Relaxed structures from a DFT study of an adlayer of SiCl on Rh(111)

They can include metastable forms and reference structures, such as a clean host or a free molecule. Learned potentials proposed many of the starting structures, and made any amorphous part.

A slab (Cl5Rh64Si5), relaxed in rev-vdW-DF2 with the first 32 atoms held:
74
Lattice="10.7803 0 0 -5.3901 9.336 0 0 0 25" pbc="T T F"
Rh 0 1.556 6
Rh 2.695 1.556 6
Rh 5.39 1.556 6
Rh 8.085 1.556 6
Rh -1.347 3.89 6
Rh 1.347 3.89 6
Rh 4.043 3.89 6
Rh 6.738 3.89 6
Rh -2.695 6.224 6
Rh 0 6.224 6
Rh 2.695 6.224 6
Rh 5.39 6.224 6
Rh -4.043 8.558 6
Rh -1.348 8.558 6
Rh 1.348 8.558 6
Rh 4.043 8.558 6
Rh 1.347 0.778 8.2
Rh 4.043 0.778 8.2
Rh 6.738 0.778 8.2
Rh 9.433 0.778 8.2
Rh 0 3.112 8.2
Rh 2.695 3.112 8.2
Rh 5.39 3.112 8.2
Rh 8.085 3.112 8.2
Rh -1.347 5.446 8.2
Rh 1.347 5.446 8.2
Rh 4.043 5.446 8.2
Rh 6.738 5.446 8.2
Rh -2.695 7.78 8.2
Rh 0 7.78 8.2
Rh 2.695 7.78 8.2
Rh 5.39 7.78 8.2
Rh 2.689 0.012 10.367
Rh 5.388 0.003 10.384
Rh 8.076 0.009 10.362
Rh 1.355 2.334 10.379
Rh 4.046 2.34 10.397
Rh 6.732 2.337 10.412
Rh 9.42 2.337 10.362
Rh -0.007 4.671 10.371
Rh 2.7 4.665 10.357
Rh 5.386 4.662 10.396
Rh 8.081 4.669 10.384
Rh -1.341 6.998 10.376
Rh 1.341 7.006 10.37
Rh 4.046 6.996 10.379
Rh 6.724 7.002 10.367
Rh -5.381 9.33 10.368
Rh 8.114 1.539 12.54
Rh -4.044 8.559 12.532
Rh -0.059 1.527 12.591
Rh 2.703 1.528 12.626
Rh -1.298 3.861 12.6
Rh 3.997 3.916 12.599
Rh 1.337 3.961 12.586
Rh -0.006 6.228 12.552
Rh 2.628 6.198 12.586
Rh 5.419 6.231 12.626
Rh -2.708 6.294 12.582
Rh -1.415 8.535 12.582
Rh 1.398 8.53 12.6
Rh 4.038 8.624 12.591
Rh 5.397 1.55 12.739
Rh 6.747 3.887 12.739
Si 1.294 2.368 14.234
Si 3.987 7.031 14.234
Si 5.255 3.19 14.345
Si -2.541 4.777 14.272
Si -0.017 9.148 14.272
Cl 1.269 2.381 16.285
Cl -2.344 4.89 16.308
Cl 3.966 7.045 16.285
Cl -0.013 8.921 16.308
Cl 5.099 3.279 16.381

A slab (Cl5Rh64Si5), relaxed in rev-vdW-DF2 with the first 32 atoms held:
74
Lattice="10.7803 0 0 -5.3901 9.336 0 0 0 25" pbc="T T F"
Rh 0 1.556 6
Rh 2.695 1.556 6
Rh 5.39 1.556 6
Rh 8.085 1.556 6
Rh -1.347 3.89 6
Rh 1.347 3.89 6
Rh 4.043 3.89 6
Rh 6.738 3.89 6
Rh -2.695 6.224 6
Rh 0 6.224 6
Rh 2.695 6.224 6
Rh 5.39 6.224 6
Rh -4.043 8.558 6
Rh -1.348 8.558 6
Rh 1.348 8.558 6
Rh 4.043 8.558 6
Rh 1.347 0.778 8.2
Rh 4.043 0.778 8.2
Rh 6.738 0.778 8.2
Rh 9.433 0.778 8.2
Rh 0 3.112 8.2
Rh 2.695 3.112 8.2
Rh 5.39 3.112 8.2
Rh 8.085 3.112 8.2
Rh -1.347 5.446 8.2
Rh 1.347 5.446 8.2
Rh 4.043 5.446 8.2
Rh 6.738 5.446 8.2
Rh -2.695 7.78 8.2
Rh 0 7.78 8.2
Rh 2.695 7.78 8.2
Rh 5.39 7.78 8.2
Rh 2.692 0.026 10.36
Rh 5.383 0.004 10.38
Rh 8.083 0.025 10.361
Rh 10.775 0.007 10.383
Rh -1.345 2.338 10.413
Rh 1.34 2.338 10.417
Rh 4.018 2.324 10.36
Rh 6.759 2.321 10.361
Rh -0.002 4.663 10.413
Rh 2.687 4.669 10.383
Rh 5.389 4.682 10.371
Rh 8.082 4.67 10.381
Rh -1.325 6.99 10.361
Rh 1.325 6.992 10.361
Rh 4.053 6.996 10.373
Rh 6.725 6.996 10.371
Rh 2.717 1.543 12.539
Rh 8.045 1.548 12.534
Rh -0.013 6.263 12.534
Rh 5.382 1.615 12.595
Rh 4.086 3.859 12.573
Rh 6.678 3.86 12.576
Rh 5.38 6.23 12.556
Rh -2.699 6.291 12.576
Rh 2.681 6.289 12.573
Rh -3.994 8.536 12.573
Rh -1.402 8.536 12.594
Rh 1.389 8.534 12.595
Rh 3.979 8.537 12.573
Rh -0.004 1.54 12.753
Rh -1.382 3.91 12.764
Rh 1.359 3.901 12.752
Si 5.387 0.002 14.228
Si 2.892 4.788 14.269
Si 7.864 4.796 14.275
Si 5.384 9.105 14.269
Si -0.013 3.119 14.406
Cl 5.383 0.004 16.28
Cl 3.127 4.928 16.299
Cl 7.625 4.933 16.305
Cl 5.381 8.832 16.299
Cl -0.012 3.119 16.45

A slab (Cl6Rh64Si6), relaxed in rev-vdW-DF2 with the first 32 atoms held:
76
Lattice="10.7803 0 0 -5.3901 9.336 0 0 0 25" pbc="T T F"
Rh 0 1.556 6
Rh 2.695 1.556 6
Rh 5.39 1.556 6
Rh 8.085 1.556 6
Rh -1.347 3.89 6
Rh 1.347 3.89 6
Rh 4.043 3.89 6
Rh 6.738 3.89 6
Rh -2.695 6.224 6
Rh 0 6.224 6
Rh 2.695 6.224 6
Rh 5.39 6.224 6
Rh -4.043 8.558 6
Rh -1.348 8.558 6
Rh 1.348 8.558 6
Rh 4.043 8.558 6
Rh 1.347 0.778 8.2
Rh 4.043 0.778 8.2
Rh 6.738 0.778 8.2
Rh 9.433 0.778 8.2
Rh 0 3.112 8.2
Rh 2.695 3.112 8.2
Rh 5.39 3.112 8.2
Rh 8.085 3.112 8.2
Rh -1.347 5.446 8.2
Rh 1.347 5.446 8.2
Rh 4.043 5.446 8.2
Rh 6.738 5.446 8.2
Rh -2.695 7.78 8.2
Rh 0 7.78 8.2
Rh 2.695 7.78 8.2
Rh 5.39 7.78 8.2
Rh 2.682 0.011 10.358
Rh 5.394 0.003 10.375
Rh 8.088 0.01 10.382
Rh 10.772 0.005 10.405
Rh 1.349 2.334 10.379
Rh 4.046 2.341 10.402
Rh 6.724 2.342 10.396
Rh 9.425 2.327 10.382
Rh -0.01 4.667 10.365
Rh 2.702 4.664 10.362
Rh 5.386 4.661 10.402
Rh 8.085 4.663 10.375
Rh -1.342 6.999 10.366
Rh 1.343 7.011 10.365
Rh 4.043 7.001 10.379
Rh 6.722 7.008 10.358
Rh -0.002 6.225 12.54
Rh -4.012 8.54 12.532
Rh 2.714 1.518 12.605
Rh 8.074 1.562 12.57
Rh -1.305 3.888 12.599
Rh 1.333 3.961 12.566
Rh 2.626 6.201 12.566
Rh 5.432 6.226 12.605
Rh -2.703 6.29 12.57
Rh -1.409 8.531 12.57
Rh 1.37 8.522 12.599
Rh 5.393 1.547 12.722
Rh 0.008 1.551 12.736
Rh 3.995 3.917 12.657
Rh 6.747 3.892 12.722
Rh 4.051 8.554 12.736
Si 9.296 0.857 14.344
Si 1.483 2.464 14.274
Si -2.549 4.795 14.272
Si 3.998 6.82 14.274
Si -0.037 9.146 14.272
Si 5.309 3.159 14.355
Cl 1.586 2.58 16.319
Cl -2.345 4.938 16.308
Cl 3.948 6.674 16.319
Cl -0.058 8.899 16.308
Cl 9.063 0.993 16.373
Cl 5.27 3.182 16.4

A slab (Cl6Rh64Si6), relaxed in rev-vdW-DF2 with the first 32 atoms held:
76
Lattice="10.7803 0 0 -5.3901 9.336 0 0 0 25" pbc="T T F"
Rh 0 1.556 6
Rh 2.695 1.556 6
Rh 5.39 1.556 6
Rh 8.085 1.556 6
Rh -1.347 3.89 6
Rh 1.347 3.89 6
Rh 4.043 3.89 6
Rh 6.738 3.89 6
Rh -2.695 6.224 6
Rh 0 6.224 6
Rh 2.695 6.224 6
Rh 5.39 6.224 6
Rh -4.043 8.558 6
Rh -1.348 8.558 6
Rh 1.348 8.558 6
Rh 4.043 8.558 6
Rh 1.347 0.778 8.2
Rh 4.043 0.778 8.2
Rh 6.738 0.778 8.2
Rh 9.433 0.778 8.2
Rh 0 3.112 8.2
Rh 2.695 3.112 8.2
Rh 5.39 3.112 8.2
Rh 8.085 3.112 8.2
Rh -1.347 5.446 8.2
Rh 1.347 5.446 8.2
Rh 4.043 5.446 8.2
Rh 6.738 5.446 8.2
Rh -2.695 7.78 8.2
Rh 0 7.78 8.2
Rh 2.695 7.78 8.2
Rh 5.39 7.78 8.2
Rh 1.362 2.332 10.345
Rh 2.693 4.676 10.345
Rh 5.393 0.001 10.38
Rh 8.086 0.01 10.388
Rh 10.756 0 10.364
Rh 4.052 2.335 10.388
Rh 6.728 2.343 10.405
Rh 9.409 2.329 10.372
Rh -0.014 4.68 10.362
Rh 5.394 4.673 10.393
Rh 8.075 4.672 10.383
Rh -1.36 7.009 10.408
Rh 1.337 7.01 10.355
Rh 4.054 7 10.375
Rh 6.731 7.001 10.385
Rh -2.692 9.333 10.381
Rh 2.647 1.586 12.543
Rh 1.344 3.884 12.517
Rh 0.032 6.188 12.538
Rh 0.053 1.574 12.571
Rh 8.079 1.552 12.628
Rh -1.274 3.861 12.589
Rh 3.968 3.907 12.598
Rh 2.625 6.186 12.561
Rh 5.396 6.217 12.627
Rh 1.368 8.513 12.563
Rh -4.068 8.597 12.57
Rh 5.376 1.563 12.713
Rh 6.728 3.881 12.71
Rh -2.686 6.23 12.714
Rh -1.359 8.554 12.724
Rh 4.038 8.569 12.712
Si 9.508 0.917 14.302
Si 5.234 3.193 14.331
Si -2.547 4.585 14.309
Si 3.955 6.869 14.276
Si -2.863 7.869 14.331
Si 0.152 9.247 14.311
Cl 9.595 1.026 16.346
Cl -2.356 4.53 16.35
Cl 3.859 6.748 16.321
Cl 0.408 9.066 16.337
Cl 5.053 3.246 16.369
Cl -3.114 8.042 16.356

A slab (Cl6Rh64Si6), relaxed in rev-vdW-DF2 with the first 32 atoms held:
76
Lattice="10.7803 0 0 -5.3901 9.336 0 0 0 25" pbc="T T F"
Rh 0 1.556 6
Rh 2.695 1.556 6
Rh 5.39 1.556 6
Rh 8.085 1.556 6
Rh -1.347 3.89 6
Rh 1.347 3.89 6
Rh 4.043 3.89 6
Rh 6.738 3.89 6
Rh -2.695 6.224 6
Rh 0 6.224 6
Rh 2.695 6.224 6
Rh 5.39 6.224 6
Rh -4.043 8.558 6
Rh -1.348 8.558 6
Rh 1.348 8.558 6
Rh 4.043 8.558 6
Rh 1.347 0.778 8.2
Rh 4.043 0.778 8.2
Rh 6.738 0.778 8.2
Rh 9.433 0.778 8.2
Rh 0 3.112 8.2
Rh 2.695 3.112 8.2
Rh 5.39 3.112 8.2
Rh 8.085 3.112 8.2
Rh -1.347 5.446 8.2
Rh 1.347 5.446 8.2
Rh 4.043 5.446 8.2
Rh 6.738 5.446 8.2
Rh -2.695 7.78 8.2
Rh 0 7.78 8.2
Rh 2.695 7.78 8.2
Rh 5.39 7.78 8.2
Rh 4.044 2.333 10.347
Rh -4.041 7.001 10.347
Rh 5.387 0.002 10.395
Rh 8.076 0.005 10.41
Rh 10.767 0.004 10.358
Rh 1.337 2.343 10.358
Rh 6.734 2.335 10.394
Rh 9.426 2.338 10.385
Rh -0.009 4.673 10.41
Rh 2.682 4.672 10.358
Rh 5.4 4.662 10.375
Rh 8.082 4.67 10.394
Rh -1.351 7.004 10.394
Rh 1.341 7.006 10.384
Rh 4.033 7.011 10.358
Rh -2.685 9.33 10.375
Rh 1.376 3.873 12.545
Rh 4.071 8.541 12.545
Rh 0.054 1.525 12.578
Rh 2.685 1.624 12.577
Rh 5.338 1.586 12.574
Rh 3.978 3.864 12.577
Rh 6.738 3.89 12.645
Rh 2.749 6.192 12.577
Rh -2.747 6.254 12.574
Rh 5.38 6.292 12.577
Rh -4.107 8.533 12.577
Rh -1.348 8.558 12.646
Rh 8.083 1.545 12.719
Rh -1.339 3.897 12.72
Rh -0.001 6.213 12.718
Rh 1.356 8.564 12.719
Si 2.611 0.049 14.238
Si 5.306 4.716 14.237
Si 6.571 0.872 14.327
Si -1.195 2.245 14.314
Si -1.512 5.543 14.327
Si 1.501 6.913 14.313
Cl 2.547 0.085 16.288
Cl -0.969 2.114 16.345
Cl 5.252 4.746 16.288
Cl 1.736 6.776 16.343
Cl 6.355 0.991 16.358
Cl -1.724 5.669 16.358

A slab (Cl6Rh64Si6), relaxed in rev-vdW-DF2 with the first 32 atoms held:
76
Lattice="10.7803 0 0 -5.3901 9.336 0 0 0 25" pbc="T T F"
Rh 0 1.556 6
Rh 2.695 1.556 6
Rh 5.39 1.556 6
Rh 8.085 1.556 6
Rh -1.347 3.89 6
Rh 1.347 3.89 6
Rh 4.043 3.89 6
Rh 6.738 3.89 6
Rh -2.695 6.224 6
Rh 0 6.224 6
Rh 2.695 6.224 6
Rh 5.39 6.224 6
Rh -4.043 8.558 6
Rh -1.348 8.558 6
Rh 1.348 8.558 6
Rh 4.043 8.558 6
Rh 1.347 0.778 8.2
Rh 4.043 0.778 8.2
Rh 6.738 0.778 8.2
Rh 9.433 0.778 8.2
Rh 0 3.112 8.2
Rh 2.695 3.112 8.2
Rh 5.39 3.112 8.2
Rh 8.085 3.112 8.2
Rh -1.347 5.446 8.2
Rh 1.347 5.446 8.2
Rh 4.043 5.446 8.2
Rh 6.738 5.446 8.2
Rh -2.695 7.78 8.2
Rh 0 7.78 8.2
Rh 2.695 7.78 8.2
Rh 5.39 7.78 8.2
Rh 5.386 4.671 10.343
Rh -0.001 0.014 10.375
Rh 5.383 0.009 10.388
Rh 8.082 0.015 10.355
Rh 1.353 2.332 10.359
Rh 4.038 2.32 10.381
Rh 6.727 2.322 10.412
Rh 9.424 2.335 10.402
Rh -0.006 4.672 10.392
Rh 2.682 4.665 10.363
Rh 8.087 4.654 10.377
Rh -4.031 7.014 10.382
Rh -1.354 7.006 10.394
Rh 1.333 6.995 10.359
Rh 4.046 7.002 10.36
Rh -2.689 9.334 10.407
Rh 2.704 6.244 12.528
Rh 5.36 6.222 12.529
Rh 1.406 8.522 12.537
Rh 8.098 1.521 12.643
Rh 0.01 1.61 12.584
Rh 2.642 1.567 12.578
Rh 1.394 3.877 12.614
Rh 4.038 3.993 12.56
Rh 6.692 3.961 12.566
Rh -2.728 6.213 12.594
Rh 0.022 6.264 12.615
Rh 3.993 8.523 12.573
Rh -1.377 3.894 12.726
Rh -1.348 8.552 12.74
Rh 5.401 1.601 12.815
Rh -4.071 8.568 12.752
Si 10.583 0.106 14.278
Si 3.826 2.535 14.274
Si 7.879 3.092 14.294
Si 0.105 4.714 14.29
Si 0.223 9.205 14.321
Si -2.723 7.644 14.354
Cl 10.432 0.26 16.317
Cl 3.618 2.63 16.313
Cl 7.708 3.119 16.335
Cl 0.253 4.785 16.334
Cl 0.502 9.029 16.343
Cl -2.753 7.414 16.388

A slab (Cl7Rh64Si7), relaxed in rev-vdW-DF2 with the first 32 atoms held:
78
Lattice="10.7803 0 0 -5.3901 9.336 0 0 0 25" pbc="T T F"
Rh 0 1.556 6
Rh 2.695 1.556 6
Rh 5.39 1.556 6
Rh 8.085 1.556 6
Rh -1.347 3.89 6
Rh 1.347 3.89 6
Rh 4.043 3.89 6
Rh 6.738 3.89 6
Rh -2.695 6.224 6
Rh 0 6.224 6
Rh 2.695 6.224 6
Rh 5.39 6.224 6
Rh -4.043 8.558 6
Rh -1.348 8.558 6
Rh 1.348 8.558 6
Rh 4.043 8.558 6
Rh 1.347 0.778 8.2
Rh 4.043 0.778 8.2
Rh 6.738 0.778 8.2
Rh 9.433 0.778 8.2
Rh 0 3.112 8.2
Rh 2.695 3.112 8.2
Rh 5.39 3.112 8.2
Rh 8.085 3.112 8.2
Rh -1.347 5.446 8.2
Rh 1.347 5.446 8.2
Rh 4.043 5.446 8.2
Rh 6.738 5.446 8.2
Rh -2.695 7.78 8.2
Rh 0 7.78 8.2
Rh 2.695 7.78 8.2
Rh 5.39 7.78 8.2
Rh 2.689 0.002 10.379
Rh 5.389 0.003 10.378
Rh 8.087 0.011 10.383
Rh 10.763 0.01 10.384
Rh 1.353 2.328 10.371
Rh 4.043 2.336 10.4
Rh 6.726 2.341 10.401
Rh 9.424 2.327 10.383
Rh -0.013 4.673 10.352
Rh 2.7 4.665 10.351
Rh 5.389 4.666 10.399
Rh 8.082 4.668 10.378
Rh -1.358 7.008 10.402
Rh 1.337 7.011 10.352
Rh 4.05 7 10.371
Rh 6.733 7.007 10.379
Rh 0.032 6.205 12.535
Rh -4.061 8.569 12.547
Rh 2.708 1.546 12.617
Rh 8.079 1.559 12.607
Rh -1.298 3.888 12.573
Rh 3.995 3.917 12.632
Rh 1.336 3.958 12.552
Rh 2.63 6.2 12.552
Rh 5.405 6.217 12.617
Rh 1.374 8.516 12.574
Rh 0.006 1.559 12.718
Rh 5.397 1.557 12.711
Rh 6.74 3.884 12.711
Rh -2.685 6.235 12.713
Rh -1.352 8.544 12.713
Rh 4.043 8.551 12.718
Si 1.465 2.486 14.276
Si 5.28 3.175 14.345
Si -2.54 4.601 14.316
Si 3.97 6.824 14.276
Si -2.865 7.878 14.327
Si 0.136 9.236 14.316
Si 9.343 0.83 14.351
Cl 1.559 2.656 16.319
Cl -2.27 4.551 16.348
Cl 3.87 6.659 16.319
Cl -3.154 8.046 16.349
Cl 0.314 9.027 16.348
Cl 9.225 0.898 16.393
Cl 5.205 3.22 16.39

A slab (Cl7Rh64Si7), relaxed in rev-vdW-DF2 with the first 32 atoms held:
78
Lattice="10.7803 0 0 -5.3901 9.336 0 0 0 25" pbc="T T F"
Rh 0 1.556 6
Rh 2.695 1.556 6
Rh 5.39 1.556 6
Rh 8.085 1.556 6
Rh -1.347 3.89 6
Rh 1.347 3.89 6
Rh 4.043 3.89 6
Rh 6.738 3.89 6
Rh -2.695 6.224 6
Rh 0 6.224 6
Rh 2.695 6.224 6
Rh 5.39 6.224 6
Rh -4.043 8.558 6
Rh -1.348 8.558 6
Rh 1.348 8.558 6
Rh 4.043 8.558 6
Rh 1.347 0.778 8.2
Rh 4.043 0.778 8.2
Rh 6.738 0.778 8.2
Rh 9.433 0.778 8.2
Rh 0 3.112 8.2
Rh 2.695 3.112 8.2
Rh 5.39 3.112 8.2
Rh 8.085 3.112 8.2
Rh -1.347 5.446 8.2
Rh 1.347 5.446 8.2
Rh 4.043 5.446 8.2
Rh 6.738 5.446 8.2
Rh -2.695 7.78 8.2
Rh 0 7.78 8.2
Rh 2.695 7.78 8.2
Rh 5.39 7.78 8.2
Rh 5.377 4.67 10.348
Rh 5.391 0.004 10.388
Rh 10.773 0.001 10.382
Rh 1.352 2.334 10.354
Rh 4.042 2.329 10.388
Rh 6.726 2.321 10.408
Rh 9.417 2.335 10.389
Rh -0.005 4.673 10.385
Rh 2.691 4.669 10.372
Rh 8.083 4.656 10.371
Rh -4.042 7.019 10.38
Rh -1.358 7.007 10.391
Rh 1.337 7.005 10.357
Rh 4.045 7.006 10.38
Rh -2.689 9.333 10.408
Rh 2.706 9.331 10.383
Rh 0.007 1.612 12.543
Rh 1.384 8.539 12.537
Rh 8.093 1.535 12.632
Rh 2.646 1.57 12.58
Rh 1.384 3.868 12.602
Rh 6.709 3.942 12.558
Rh 4.044 3.971 12.585
Rh -2.71 6.206 12.59
Rh 2.63 6.208 12.563
Rh 5.433 6.193 12.586
Rh 0.005 6.262 12.605
Rh -1.369 3.892 12.737
Rh -4.04 8.578 12.747
Rh 4.011 8.562 12.746
Rh 5.407 1.595 12.827
Rh -1.344 8.552 12.751
Si -0.033 0.245 14.322
Si 3.829 2.505 14.29
Si 7.889 3.091 14.303
Si 0.128 4.729 14.29
Si 3.994 6.764 14.267
Si 0.219 9.202 14.339
Si -2.72 7.621 14.358
Cl -0.025 0.597 16.341
Cl 3.614 2.596 16.329
Cl 7.702 3.131 16.343
Cl 0.281 4.807 16.333
Cl 3.957 6.543 16.306
Cl -2.76 7.386 16.391
Cl 0.519 9.007 16.356

A slab (Cl7Rh64Si7), relaxed in rev-vdW-DF2 with the first 32 atoms held:
78
Lattice="10.7803 0 0 -5.3901 9.336 0 0 0 25" pbc="T T F"
Rh 0 1.556 6
Rh 2.695 1.556 6
Rh 5.39 1.556 6
Rh 8.085 1.556 6
Rh -1.347 3.89 6
Rh 1.347 3.89 6
Rh 4.043 3.89 6
Rh 6.738 3.89 6
Rh -2.695 6.224 6
Rh 0 6.224 6
Rh 2.695 6.224 6
Rh 5.39 6.224 6
Rh -4.043 8.558 6
Rh -1.348 8.558 6
Rh 1.348 8.558 6
Rh 4.043 8.558 6
Rh 1.347 0.778 8.2
Rh 4.043 0.778 8.2
Rh 6.738 0.778 8.2
Rh 9.433 0.778 8.2
Rh 0 3.112 8.2
Rh 2.695 3.112 8.2
Rh 5.39 3.112 8.2
Rh 8.085 3.112 8.2
Rh -1.347 5.446 8.2
Rh 1.347 5.446 8.2
Rh 4.043 5.446 8.2
Rh 6.738 5.446 8.2
Rh -2.695 7.78 8.2
Rh 0 7.78 8.2
Rh 2.695 7.78 8.2
Rh 5.39 7.78 8.2
Rh 5.406 0.006 10.37
Rh 8.088 0.013 10.406
Rh 10.769 0.007 10.389
Rh 1.329 2.326 10.412
Rh 4.027 2.346 10.37
Rh 6.739 2.329 10.388
Rh 9.432 2.33 10.384
Rh 0.006 4.669 10.354
Rh 2.69 4.663 10.395
Rh 5.39 4.667 10.385
Rh 8.072 4.659 10.352
Rh -4.042 7.006 10.395
Rh -1.351 7.011 10.37
Rh 1.347 7.001 10.378
Rh 4.044 7.005 10.354
Rh -2.703 9.323 10.37
Rh -1.352 3.962 12.517
Rh 2.724 1.533 12.564
Rh 5.358 1.562 12.573
Rh 1.313 3.936 12.623
Rh 6.773 3.891 12.609
Rh -2.695 6.188 12.598
Rh -0.049 6.206 12.605
Rh 2.737 6.225 12.576
Rh 5.37 6.26 12.59
Rh 4.029 8.527 12.557
Rh -1.33 8.595 12.585
Rh 4.027 3.878 12.74
Rh -4.004 8.544 12.732
Rh 1.351 8.556 12.724
Rh 8.072 1.569 12.765
Rh 0.027 1.582 12.852
Si 6.556 0.833 14.349
Si -1.397 2.655 14.338
Si 2.538 2.991 14.3
Si 5.494 4.75 14.292
Si 1.37 6.822 14.279
Si -2.505 7.689 14.305
Si 5.286 9.139 14.342
Cl 2.469 2.801 16.34
Cl -1.435 3.059 16.346
Cl 5.611 4.871 16.337
Cl 1.462 6.625 16.319
Cl -2.319 7.65 16.345
Cl 6.323 0.928 16.38
Cl 5.044 8.908 16.367

A slab (Cl7Rh64Si7), relaxed in rev-vdW-DF2 with the first 32 atoms held:
78
Lattice="10.7803 0 0 -5.3901 9.336 0 0 0 25" pbc="T T F"
Rh 0 1.556 6
Rh 2.695 1.556 6
Rh 5.39 1.556 6
Rh 8.085 1.556 6
Rh -1.347 3.89 6
Rh 1.347 3.89 6
Rh 4.043 3.89 6
Rh 6.738 3.89 6
Rh -2.695 6.224 6
Rh 0 6.224 6
Rh 2.695 6.224 6
Rh 5.39 6.224 6
Rh -4.043 8.558 6
Rh -1.348 8.558 6
Rh 1.348 8.558 6
Rh 4.043 8.558 6
Rh 1.347 0.778 8.2
Rh 4.043 0.778 8.2
Rh 6.738 0.778 8.2
Rh 9.433 0.778 8.2
Rh 0 3.112 8.2
Rh 2.695 3.112 8.2
Rh 5.39 3.112 8.2
Rh 8.085 3.112 8.2
Rh -1.347 5.446 8.2
Rh 1.347 5.446 8.2
Rh 4.043 5.446 8.2
Rh 6.738 5.446 8.2
Rh -2.695 7.78 8.2
Rh 0 7.78 8.2
Rh 2.695 7.78 8.2
Rh 5.39 7.78 8.2
Rh 6.717 7.002 10.346
Rh -2.688 9.334 10.332
Rh 5.396 -0.001 10.376
Rh 8.083 0.016 10.405
Rh 10.765 0.012 10.379
Rh 1.319 2.332 10.403
Rh 6.739 2.339 10.385
Rh 9.426 2.335 10.407
Rh 4.023 2.35 10.366
Rh -0.013 4.67 10.396
Rh 2.684 4.659 10.381
Rh 5.392 4.666 10.387
Rh 8.082 4.662 10.387
Rh -1.343 6.998 10.375
Rh 1.355 7.001 10.372
Rh 4.041 7.008 10.363
Rh -3.953 8.526 12.525
Rh -1.37 8.578 12.542
Rh 2.733 1.501 12.565
Rh 5.353 1.562 12.565
Rh 1.345 3.903 12.593
Rh 6.744 3.89 12.629
Rh 2.741 6.213 12.556
Rh -2.729 6.257 12.561
Rh 5.393 6.283 12.607
Rh 4.023 8.522 12.58
Rh 8.069 1.563 12.736
Rh -1.346 3.93 12.714
Rh 4.019 3.876 12.724
Rh 0.008 6.235 12.705
Rh 1.343 8.572 12.712
Rh 0.059 1.528 12.839
Si 6.549 0.855 14.337
Si 2.541 2.966 14.293
Si 5.449 4.755 14.298
Si -1.485 5.625 14.327
Si 1.529 6.926 14.307
Si 5.482 8.963 14.27
Si -1.359 2.404 14.397
Cl 2.434 2.831 16.336
Cl 5.527 4.816 16.348
Cl -1.678 5.931 16.342
Cl 1.825 6.774 16.33
Cl 5.605 8.647 16.294
Cl 6.217 0.927 16.357
Cl -1.383 2.47 16.445

A slab (Cl8Rh64Si8), relaxed in rev-vdW-DF2 with the first 32 atoms held:
80
Lattice="10.7803 0 0 -5.3901 9.336 0 0 0 25" pbc="T T F"
Rh 0 1.556 6
Rh 2.695 1.556 6
Rh 5.39 1.556 6
Rh 8.085 1.556 6
Rh -1.347 3.89 6
Rh 1.347 3.89 6
Rh 4.043 3.89 6
Rh 6.738 3.89 6
Rh -2.695 6.224 6
Rh 0 6.224 6
Rh 2.695 6.224 6
Rh 5.39 6.224 6
Rh -4.043 8.558 6
Rh -1.348 8.558 6
Rh 1.348 8.558 6
Rh 4.043 8.558 6
Rh 1.347 0.778 8.2
Rh 4.043 0.778 8.2
Rh 6.738 0.778 8.2
Rh 9.433 0.778 8.2
Rh 0 3.112 8.2
Rh 2.695 3.112 8.2
Rh 5.39 3.112 8.2
Rh 8.085 3.112 8.2
Rh -1.347 5.446 8.2
Rh 1.347 5.446 8.2
Rh 4.043 5.446 8.2
Rh 6.738 5.446 8.2
Rh -2.695 7.78 8.2
Rh 0 7.78 8.2
Rh 2.695 7.78 8.2
Rh 5.39 7.78 8.2
Rh 2.689 -0.001 10.379
Rh 8.082 0.006 10.379
Rh 10.764 0.009 10.388
Rh 1.35 2.333 10.372
Rh 4.04 2.34 10.379
Rh 6.722 2.343 10.388
Rh 9.426 2.334 10.379
Rh -2.692 4.667 10.372
Rh -0.003 4.674 10.379
Rh 2.679 4.677 10.388
Rh 5.384 4.668 10.379
Rh -4.045 7.008 10.379
Rh -1.364 7.011 10.388
Rh 1.341 7.002 10.379
Rh 4.045 7 10.372
Rh 0.003 9.334 10.372
Rh 2.716 1.544 12.583
Rh 8.074 1.562 12.582
Rh -1.327 3.878 12.583
Rh 4.031 3.897 12.582
Rh -0.011 6.23 12.582
Rh 5.411 6.212 12.583
Rh 1.368 8.546 12.583
Rh -4.054 8.565 12.582
Rh -0.004 1.549 12.7
Rh 5.394 1.563 12.7
Rh 1.351 3.897 12.7
Rh 6.734 3.883 12.7
Rh -2.691 6.231 12.7
Rh 2.691 6.217 12.7
Rh -1.352 8.551 12.7
Rh 4.046 8.565 12.7
Si 9.309 0.85 14.336
Si 1.469 2.264 14.319
Si 5.266 3.184 14.336
Si -2.574 4.598 14.319
Si 1.224 5.518 14.336
Si 4.164 6.932 14.319
Si -2.819 7.851 14.336
Si 0.121 9.266 14.319
Cl 9.144 0.946 16.374
Cl 1.642 2.164 16.359
Cl 5.101 3.281 16.374
Cl -2.401 4.498 16.359
Cl 1.057 5.615 16.374
Cl 4.337 6.832 16.359
Cl -2.985 7.948 16.374
Cl 0.294 9.166 16.359
